Relaxed structures from a DFT study of interstitial N in SiC (P63mc)

They can include metastable forms and reference structures, such as a clean host or a free molecule. Learned potentials proposed many of the starting structures, and made any amorphous part.

A periodic cell (C80NSi80, charge +2, net moment 1 μB), relaxed in HSE06:
161
Lattice="-6.1558 10.6622 0 7.6948 -2.6655 -10.0772 -12.3116 -5.3311 0" pbc="T T T"
Si 0.001 -5.333 -10.07
Si -6.2 -0.051 -10.076
Si -3.077 -0.045 -10.068
Si 0.033 -0.035 -10.069
Si 3.084 0.008 -10.076
Si -7.72 2.655 -10.071
Si 1.561 2.661 -10.067
Si 0.001 5.336 -10.068
Si 3.069 5.328 -10.073
Si -3.072 5.613 -10.068
Si -4.828 2.469 -9.938
Si -1.329 2.481 -9.93
C -6.155 -5.331 -8.193
C -3.077 -5.332 -8.193
C -7.698 -2.668 -8.192
C -4.617 -2.664 -8.194
C -1.534 -2.668 -8.193
C 1.541 -2.668 -8.192
C 4.619 -2.663 -8.193
C -9.238 -0.002 -8.186
C -6.17 -0.005 -8.191
C -3.073 -0.006 -8.19
C 0.008 -0.008 -8.181
C 3.079 0 -8.187
C -10.776 2.665 -8.192
C -7.703 2.662 -8.184
C 1.543 2.661 -8.18
C -6.154 5.329 -8.191
C -3.076 5.306 -8.233
C -0.001 5.331 -8.189
C -4.642 2.635 -8.115
C -1.511 2.636 -8.109
Si -4.618 -6.22 -7.567
Si -6.159 -3.554 -7.57
Si -3.076 -3.554 -7.571
Si 0 -3.554 -7.557
Si -7.705 -0.898 -7.554
Si -4.623 -0.885 -7.573
Si -1.533 -0.898 -7.552
Si 4.618 -0.884 -7.56
Si -9.245 1.774 -7.553
Si 3.085 1.774 -7.551
Si -7.7 4.442 -7.56
Si -4.632 4.442 -7.555
Si -1.522 4.443 -7.552
Si 1.542 4.441 -7.55
Si -3.075 7.119 -7.556
Si 0.002 7.112 -7.556
Si 1.549 -0.893 -7.547
Si -3.076 1.748 -7.519
Si -6.2 1.753 -7.513
Si 0.043 1.751 -7.504
C -7.698 -6.22 -5.665
C -9.231 -3.554 -5.658
C -6.156 -3.547 -5.676
C -3.077 -3.546 -5.678
C -10.774 -0.889 -5.659
C -7.697 -0.888 -5.66
C -4.618 -0.854 -5.693
C -1.537 -0.886 -5.66
C 1.543 -0.891 -5.657
C -12.312 1.779 -5.664
C -9.238 1.779 -5.66
C -10.773 4.444 -5.669
C -7.692 4.446 -5.666
C -4.615 4.447 -5.668
C -1.541 4.446 -5.667
C -6.155 7.11 -5.665
C -3.078 7.103 -5.671
C -6.169 1.782 -5.642
C -3.076 1.782 -5.648
C 0.012 1.771 -5.633
Si -6.162 -5.331 -5.074
Si -4.617 -2.622 -5.118
Si -9.229 5.334 -5.075
Si -9.233 -5.329 -5.036
Si -10.764 -2.663 -5.026
Si -7.696 -2.665 -5.043
Si -1.537 -2.664 -5.045
Si -12.311 0.003 -5.039
Si -9.237 0.001 -5.038
Si -6.163 0.007 -5.043
Si -3.075 0.009 -5.043
Si 0.005 -0.007 -5.026
Si -10.775 2.666 -5.043
Si -7.706 2.672 -5.035
Si -4.62 2.671 -5.035
Si -1.533 2.67 -5.032
Si -6.156 5.337 -5.04
Si -3.078 5.331 -5.038
Si -4.617 7.996 -5.04
Si -1.539 7.995 -5.045
C -4.616 -2.578 -3.246
C -12.313 0.003 -3.152
C -6.159 0.024 -3.158
C -3.074 0.024 -3.158
C -13.852 2.67 -3.155
C -4.619 2.679 -3.151
C -12.306 5.342 -3.157
C -9.242 5.347 -3.158
C -3.081 5.336 -3.153
C -4.617 7.997 -3.152
C -9.227 -5.329 -3.144
C -10.768 -2.663 -3.142
C -7.691 -2.664 -3.145
C -9.233 0.002 -3.149
C 0.003 0 -3.143
C -10.774 2.668 -3.146
C -7.702 2.682 -3.149
C -1.536 2.676 -3.15
C -6.163 5.338 -3.148
C -7.696 8 -3.147
Si -10.775 6.314 -2.811
Si -6.168 -1.742 -2.554
Si -3.063 -1.74 -2.555
Si -10.77 -4.44 -2.519
Si -7.693 -4.44 -2.519
Si -12.308 -1.772 -2.519
Si -9.234 -1.774 -2.518
Si -13.853 0.887 -2.525
Si -10.774 0.884 -2.522
Si -7.702 0.901 -2.528
Si -4.616 0.906 -2.526
Si -1.531 0.903 -2.524
Si -12.314 3.547 -2.532
Si -15.393 3.554 -2.523
Si -9.24 3.555 -2.53
Si -6.157 3.562 -2.52
Si -3.077 3.56 -2.52
Si -7.698 6.226 -2.52
Si -4.618 6.223 -2.521
Si -6.152 8.887 -2.518
N -10.772 6.729 -1.02
C -10.773 -4.445 -0.625
C -12.305 -1.777 -0.626
C -9.225 -1.789 -0.624
C -6.18 -1.728 -0.646
C -13.86 0.865 -0.63
C -10.771 0.868 -0.627
C -7.7 0.885 -0.632
C -4.616 0.901 -0.628
C -1.524 0.907 -0.63
C -15.397 3.548 -0.626
C -12.333 3.478 -0.629
C -9.221 3.492 -0.628
C -6.156 3.555 -0.622
C -3.077 3.553 -0.627
C -13.835 6.202 -0.611
C -7.711 6.209 -0.61
C -4.619 6.22 -0.625
C -9.203 8.943 -0.647
C -6.162 8.879 -0.624
C -10.775 5.729 -0.263
Si -13.844 -2.655 -0.003
Si -10.772 -2.668 -0.002
Si -12.314 -0.011 -0.003
Si -9.232 -0.013 -0.001
Si -6.164 0.043 0
Si -0.001 -0.001 -0.001
Si -3.056 0.057 -0.002
Si -3.085 5.32 -0.001

A periodic cell (C80NSi80, charge +1), relaxed in HSE06:
161
Lattice="-6.1558 10.6622 0 7.6948 -2.6655 -10.0772 -12.3116 -5.3311 0" pbc="T T T"
Si -0.006 -5.319 -10.072
Si 4.605 -2.676 -10.073
Si -6.135 -0.024 -10.069
Si -3.077 0.011 -10.076
Si -4.611 2.667 -10.066
Si -3.087 5.328 -10.074
Si 3.075 5.286 -10.073
Si 1.375 7.787 -9.97
Si -7.536 2.514 -9.917
C -3.069 -5.365 -8.257
C -6.149 -5.336 -8.195
C -7.688 -2.67 -8.193
C -4.612 -2.668 -8.192
C -1.535 -2.661 -8.194
C 1.538 -2.666 -8.192
C 4.611 -2.671 -8.185
C -9.228 -0.007 -8.191
C -6.145 -0.009 -8.178
C -3.077 0 -8.187
C 0.001 0.001 -8.192
C 3.081 -0.002 -8.194
C -4.612 2.661 -8.176
C -1.543 2.661 -8.19
C 1.539 2.666 -8.194
C -6.156 5.331 -8.188
C -3.082 5.328 -8.185
C -0.016 5.321 -8.191
C -10.796 2.625 -8.121
C -7.65 2.626 -8.082
Si -4.623 -6.229 -7.57
Si -6.152 -3.557 -7.56
Si -3.073 -3.557 -7.574
Si 0.002 -3.551 -7.558
Si -7.688 -0.898 -7.553
Si -1.538 -0.885 -7.559
Si 1.54 -0.889 -7.565
Si 4.617 -0.891 -7.562
Si -0.002 1.777 -7.567
Si 3.082 1.776 -7.57
Si -7.679 4.437 -7.555
Si -4.616 4.44 -7.55
Si -1.548 4.432 -7.553
Si 1.533 4.448 -7.574
Si -3.086 7.105 -7.554
Si -4.607 -0.895 -7.548
Si -6.113 1.75 -7.495
Si -9.229 1.751 -7.52
Si -3.072 1.774 -7.55
Si -0.036 7.085 -7.52
C -7.695 -6.215 -5.668
C -6.156 -3.553 -5.667
C -3.078 -3.564 -5.68
C -9.233 -3.545 -5.679
C -10.775 -0.852 -5.696
C -7.693 -0.886 -5.658
C -4.611 -0.892 -5.656
C -1.542 -0.89 -5.667
C 1.539 -0.889 -5.671
C -3.073 1.776 -5.656
C 0.001 1.782 -5.674
C -10.771 4.446 -5.675
C -7.697 4.447 -5.666
C -4.618 4.441 -5.657
C -1.541 4.441 -5.659
C -6.156 7.109 -5.665
C -3.082 7.109 -5.66
C -12.327 1.782 -5.644
C -9.232 1.782 -5.646
C -6.138 1.767 -5.623
Si -0.004 -0.003 -5.064
Si 3.077 0.005 -5.062
Si 1.54 2.711 -5.111
Si -6.158 -5.327 -5.041
Si -7.694 -2.665 -5.043
Si -4.616 -2.67 -5.043
Si -1.541 -2.669 -5.048
Si -9.232 0.01 -5.041
Si -6.149 -0.009 -5.022
Si -3.075 0 -5.033
Si -10.778 2.671 -5.038
Si -7.688 2.669 -5.033
Si -4.605 2.666 -5.022
Si -1.536 2.664 -5.038
Si -9.236 5.329 -5.041
Si -6.156 5.334 -5.039
Si -3.08 5.331 -5.036
Si -0.006 5.34 -5.041
Si -4.619 7.998 -5.041
Si -1.55 8.005 -5.033
C -10.771 -2.562 -3.254
C -9.26 -5.309 -3.158
C -4.618 -2.667 -3.154
C -12.317 0.029 -3.158
C -9.228 0.03 -3.158
C 0.004 0.002 -3.162
C -10.779 2.682 -3.152
C -9.242 5.334 -3.155
C -6.157 5.334 -3.151
C -7.701 7.995 -3.159
C -7.697 -2.661 -3.147
C -6.152 -0.001 -3.139
C -3.069 0.001 -3.143
C -13.863 2.686 -3.147
C -7.691 2.679 -3.149
C -4.609 2.668 -3.139
C -1.532 2.665 -3.144
C -12.327 5.341 -3.147
C -3.077 5.333 -3.148
C -4.619 7.997 -3.146
Si -10.797 -4.324 -2.742
Si -7.718 -4.436 -2.512
Si -6.154 -1.777 -2.517
Si -3.081 -1.779 -2.523
Si -12.319 -1.74 -2.548
Si -9.221 -1.737 -2.549
Si -13.858 0.906 -2.525
Si -10.773 0.908 -2.525
Si -7.686 0.906 -2.522
Si -4.611 0.889 -2.516
Si -1.526 0.886 -2.514
Si -15.403 3.568 -2.523
Si -12.319 3.565 -2.519
Si -9.235 3.56 -2.521
Si -6.151 3.559 -2.518
Si -3.072 3.555 -2.515
Si -10.781 6.222 -2.52
Si -7.701 6.215 -2.525
Si -4.618 6.215 -2.52
Si -6.161 8.873 -2.53
N -10.81 -3.896 -1.057
C -6.16 -1.781 -0.623
C -12.33 -1.706 -0.645
C -9.188 -1.686 -0.646
C -13.856 0.893 -0.629
C -10.771 0.909 -0.627
C -7.674 0.918 -0.629
C -4.611 0.884 -0.623
C -1.514 0.862 -0.611
C -15.382 3.499 -0.622
C -3.061 3.539 -0.623
C -12.316 3.56 -0.621
C -9.236 3.551 -0.626
C -6.145 3.554 -0.625
C -13.878 6.215 -0.603
C -10.78 6.219 -0.624
C -7.713 6.182 -0.63
C -4.613 6.194 -0.626
C -6.197 8.77 -0.632
C -9.243 8.875 -0.626
C -16.934 5.721 -0.262
Si -10.748 -2.432 -0.055
Si -13.829 -2.671 -0.001
Si -12.319 0.045 -0.002
Si -6.154 0.001 -0.003
Si -9.207 0.063 -0.003
Si -7.685 2.68 -0.003
Si -4.61 2.662 -0.003
Si -9.247 5.316 -0.001
Si -6.158 5.32 -0.004
Si -3.071 5.317 -0.002
Si -7.741 7.934 -0.002

A periodic cell (C80NSi80, net moment 1 μB), relaxed in HSE06:
161
Lattice="-6.1558 10.6622 0 7.6948 -2.6655 -10.0772 -12.3116 -5.3311 0" pbc="T T T"
Si 7.693 -2.664 -10.076
Si 3.073 -0.003 -10.075
Si 6.149 0.004 -10.074
Si -7.703 2.662 -10.067
Si 1.534 2.667 -10.075
Si 4.609 2.661 -10.076
Si 3.075 5.331 -10.073
Si -0.047 -5.336 -10.028
Si 1.52 -2.647 -10.04
Si -4.646 2.63 -10.028
Si -1.534 2.645 -10.04
C -6.159 -5.327 -8.184
C -3.084 -5.341 -8.201
C -7.696 -2.666 -8.185
C -4.612 -2.659 -8.192
C -1.524 -2.657 -8.208
C 1.54 -2.651 -8.166
C 4.617 -2.666 -8.194
C -9.236 0 -8.183
C -6.171 0.003 -8.2
C -3.065 0.014 -8.208
C 0.004 0.005 -8.187
C 3.077 0.002 -8.185
C -10.775 2.668 -8.185
C -7.703 2.663 -8.175
C -4.637 2.654 -8.156
C -1.528 2.665 -8.166
C 1.539 2.667 -8.184
C -6.178 5.323 -8.156
C -3.082 5.331 -8.222
C -0.003 5.337 -8.194
Si -4.622 -6.216 -7.555
Si -6.157 -3.552 -7.557
Si -3.05 -3.562 -7.606
Si 0.005 -3.552 -7.554
Si -7.698 -0.891 -7.554
Si -4.613 -0.856 -7.605
Si -1.534 -0.883 -7.566
Si 4.614 -0.889 -7.556
Si -9.24 1.776 -7.551
Si -3.076 1.785 -7.554
Si 3.078 1.778 -7.552
Si -4.619 4.444 -7.558
Si 1.534 4.445 -7.558
Si -1.546 4.452 -7.567
Si -3.077 7.101 -7.568
Si -0.002 7.111 -7.559
Si 1.54 -0.881 -7.545
Si -6.17 1.769 -7.537
Si 0.005 1.778 -7.546
Si -7.711 4.438 -7.537
C -7.693 -6.215 -5.66
C -9.229 -3.552 -5.657
C -3.016 -3.565 -5.742
C -10.774 -0.885 -5.661
C -7.694 -0.89 -5.658
C -1.53 -0.88 -5.669
C 1.543 -0.883 -5.654
C -4.598 -0.825 -5.742
C -12.309 1.783 -5.664
C -9.237 1.778 -5.656
C -3.07 1.799 -5.667
C 0.004 1.781 -5.656
C -10.774 4.449 -5.659
C -4.62 4.443 -5.66
C -1.538 4.455 -5.669
C -6.136 7.108 -5.667
C -3.071 7.106 -5.67
C -6.136 -3.54 -5.645
C -6.164 1.768 -5.642
C -7.708 4.444 -5.641
Si -4.538 -2.617 -5.241
Si -1.506 -2.661 -5.057
Si -3.06 0.031 -5.057
Si -9.232 -5.329 -5.033
Si -6.152 -5.331 -5.025
Si -10.773 -2.662 -5.035
Si -7.694 -2.659 -5.023
Si -12.312 0.008 -5.041
Si -9.235 0.001 -5.035
Si -6.147 -0.019 -5.037
Si 0.007 0.007 -5.034
Si -10.773 2.671 -5.036
Si -7.7 2.665 -5.031
Si -4.62 2.665 -5.037
Si -1.533 2.683 -5.042
Si -6.159 5.333 -5.036
Si -3.081 5.332 -5.04
Si -9.247 5.353 -5.037
Si -4.602 7.997 -5.042
Si -1.539 7.995 -5.041
C -4.201 -2.422 -3.491
C -12.311 0.012 -3.151
C -3.016 0.098 -3.165
C -13.862 2.638 -3.152
C -1.533 2.703 -3.153
C -3.091 5.321 -3.15
C -7.582 8.007 -3.165
C -4.584 7.992 -3.153
C -9.245 -5.339 -3.145
C -10.803 -2.662 -3.148
C -7.787 -2.676 -3.137
C -6.138 -0.065 -3.133
C -9.237 0 -3.145
C 0.012 0.011 -3.147
C -10.773 2.67 -3.145
C -7.698 2.666 -3.145
C -4.628 2.654 -3.146
C -12.368 5.258 -3.138
C -6.17 5.332 -3.146
C -9.281 5.384 -3.133
N -5.095 -2.94 -2.57
Si -2.869 -1.653 -2.56
Si -7.724 -4.458 -2.502
Si -10.773 -4.438 -2.517
Si -12.321 -1.757 -2.519
Si -9.289 -1.777 -2.512
Si -13.864 0.874 -2.52
Si -10.773 0.896 -2.519
Si -7.691 0.883 -2.516
Si -4.606 0.873 -2.51
Si -1.504 0.945 -2.519
Si -15.381 3.547 -2.518
Si -12.341 3.507 -2.514
Si -3.088 3.55 -2.518
Si -9.238 3.566 -2.516
Si -6.159 3.555 -2.516
Si -7.703 6.242 -2.509
Si -4.622 6.218 -2.518
Si -6.093 8.893 -2.519
Si -6.35 -1.794 -2.375
Si -10.885 6.063 -2.375
C -9.234 8.888 -0.674
C -10.776 -4.444 -0.624
C -12.323 -1.774 -0.624
C -9.261 -1.777 -0.618
C -13.862 0.88 -0.625
C -10.777 0.89 -0.627
C -7.698 0.897 -0.625
C -4.625 0.882 -0.616
C -1.537 0.896 -0.623
C -12.329 3.533 -0.619
C -15.396 3.554 -0.624
C -9.23 3.552 -0.625
C -6.158 3.556 -0.622
C -3.086 3.55 -0.622
C -13.857 6.218 -0.603
C -7.706 6.22 -0.616
C -4.622 6.22 -0.621
C -6.152 8.887 -0.623
C -6.245 -1.745 -0.523
C -10.791 6.13 -0.523
Si -10.804 7.981 -0.08
Si -10.79 -2.671 -0.004
Si -12.318 0.001 -0.005
Si -9.235 0.005 -0.01
Si -3.081 -0.003 -0.007
Si -13.867 2.656 -0.004
Si -10.772 2.667 -0.01
Si -7.695 2.668 0
Si -7.701 8 -0.007

A periodic cell (C80NSi80, charge -1), relaxed in HSE06:
161
Lattice="-6.1558 10.6622 0 7.6948 -2.6655 -10.0772 -12.3116 -5.3311 0" pbc="T T T"
Si -4.628 -2.618 -10.075
Si -6.126 -0.052 -10.064
Si -3.079 0.013 -10.075
Si -4.639 2.668 -10.074
Si -3.093 5.329 -10.076
Si -0.046 5.257 -10.07
Si -7.647 2.477 -10.033
Si 1.484 7.802 -10.034
C -6.15 -5.333 -8.195
C -3.075 -5.332 -8.221
C -7.688 -2.669 -8.193
C -4.612 -2.657 -8.181
C 1.536 -2.663 -8.189
C 4.612 -2.67 -8.187
C -1.536 -2.647 -8.185
C -9.229 -0.009 -8.191
C -6.141 -0.012 -8.17
C -3.077 0.005 -8.182
C 0.002 0.007 -8.19
C 3.08 -0.001 -8.193
C -10.799 2.632 -8.153
C -7.67 2.636 -8.151
C -4.619 2.664 -8.18
C -1.548 2.662 -8.188
C 1.537 2.667 -8.195
C -6.162 5.335 -8.192
C -3.086 5.33 -8.184
C -0.023 5.317 -8.184
Si -4.619 -6.234 -7.581
Si -6.15 -3.556 -7.558
Si -3.074 -3.547 -7.557
Si -0.003 -3.549 -7.558
Si -7.69 -0.894 -7.554
Si 1.54 -0.885 -7.556
Si 4.621 -0.89 -7.562
Si -9.234 1.767 -7.554
Si -0.003 1.782 -7.56
Si 3.081 1.778 -7.566
Si -7.693 4.431 -7.579
Si -4.625 4.443 -7.556
Si 1.534 4.451 -7.572
Si -3.084 7.109 -7.554
Si -4.608 -0.889 -7.538
Si -1.537 -0.877 -7.55
Si -6.143 1.764 -7.529
Si -3.08 1.778 -7.549
Si -1.551 4.436 -7.548
Si -0.019 7.094 -7.537
C -7.695 -6.216 -5.671
C -6.156 -3.551 -5.662
C -3.076 -3.552 -5.665
C -9.233 -3.545 -5.68
C -10.775 -0.857 -5.697
C -7.693 -0.885 -5.658
C -1.538 -0.883 -5.661
C 1.539 -0.881 -5.664
C -12.326 1.78 -5.652
C -9.232 1.783 -5.661
C -3.076 1.779 -5.653
C -0.001 1.787 -5.676
C -10.772 4.446 -5.677
C -7.698 4.446 -5.675
C -4.621 4.444 -5.659
C -1.545 4.443 -5.655
C -6.156 7.114 -5.661
C -3.084 7.112 -5.658
C -4.611 -0.887 -5.647
C -6.146 1.773 -5.641
Si 1.54 2.703 -5.081
Si -9.231 -5.32 -5.04
Si -6.158 -5.33 -5.04
Si -7.7 -2.664 -5.035
Si -4.617 -2.666 -5.034
Si -1.538 -2.66 -5.034
Si -12.313 0.008 -5.039
Si -9.237 0.011 -5.043
Si -6.153 -0.002 -5.026
Si -3.072 0.003 -5.025
Si 0 0.012 -5.034
Si -13.857 2.673 -5.03
Si -10.777 2.669 -5.045
Si -7.694 2.67 -5.042
Si -4.612 2.667 -5.028
Si -1.533 2.667 -5.029
Si -9.237 5.331 -5.046
Si -6.16 5.336 -5.041
Si -3.081 5.335 -5.033
Si -4.619 8.007 -5.027
C -10.771 -2.601 -3.252
C -9.229 -5.319 -3.165
C -12.313 0.02 -3.156
C -9.229 0.026 -3.158
C -0.004 0.012 -3.16
C -10.777 2.679 -3.155
C -7.692 2.679 -3.153
C -9.24 5.334 -3.156
C -6.158 5.336 -3.152
C -7.701 -2.658 -3.143
C -4.62 -2.664 -3.147
C -6.154 0.003 -3.14
C -3.071 0.003 -3.138
C -13.859 2.677 -3.149
C -4.611 2.669 -3.142
C -1.531 2.669 -3.14
C -12.32 5.338 -3.148
C -3.077 5.334 -3.145
C -7.694 7.998 -3.149
C -4.618 8.005 -3.137
Si -10.768 -4.407 -2.532
Si -7.72 -4.439 -2.513
Si -12.29 -1.762 -2.534
Si -9.251 -1.757 -2.536
Si -6.163 -1.777 -2.514
Si -3.076 -1.779 -2.517
Si -13.848 0.901 -2.52
Si -10.773 0.903 -2.524
Si -7.692 0.904 -2.522
Si -4.61 0.888 -2.514
Si -1.515 0.888 -2.509
Si -15.399 3.574 -2.492
Si -12.321 3.56 -2.519
Si -9.237 3.56 -2.522
Si -6.152 3.56 -2.519
Si -3.067 3.555 -2.514
Si -10.782 6.22 -2.519
Si -7.702 6.22 -2.521
Si -4.617 6.224 -2.516
Si -6.15 8.9 -2.492
N -10.741 -3.741 -0.99
C -6.169 -1.783 -0.621
C -12.343 -1.671 -0.628
C -9.189 -1.643 -0.63
C -13.846 0.878 -0.626
C -10.771 0.918 -0.623
C -7.667 0.932 -0.627
C -4.607 0.88 -0.621
C -1.5 0.861 -0.613
C -15.331 3.411 -0.609
C -9.237 3.549 -0.625
C -3.062 3.534 -0.622
C -12.313 3.555 -0.619
C -6.144 3.554 -0.626
C -16.932 5.54 -0.638
C -13.895 6.202 -0.613
C -10.789 6.216 -0.622
C -7.725 6.167 -0.627
C -4.615 6.182 -0.625
C -6.222 8.728 -0.609
C -9.245 8.871 -0.621
Si -13.815 -2.672 -0.007
Si -7.729 -2.66 -0.007
Si -10.763 -2.408 -0.016
Si -6.154 0.001 -0.002
Si -3.065 -0.008 0
Si -9.202 0.079 0
Si -7.682 2.686 -0.001
Si -4.607 2.659 -0.003
Si -9.256 5.313 0
Si -6.159 5.32 -0.005
Si -3.067 5.314 -0.005
Si -4.614 7.95 -0.002
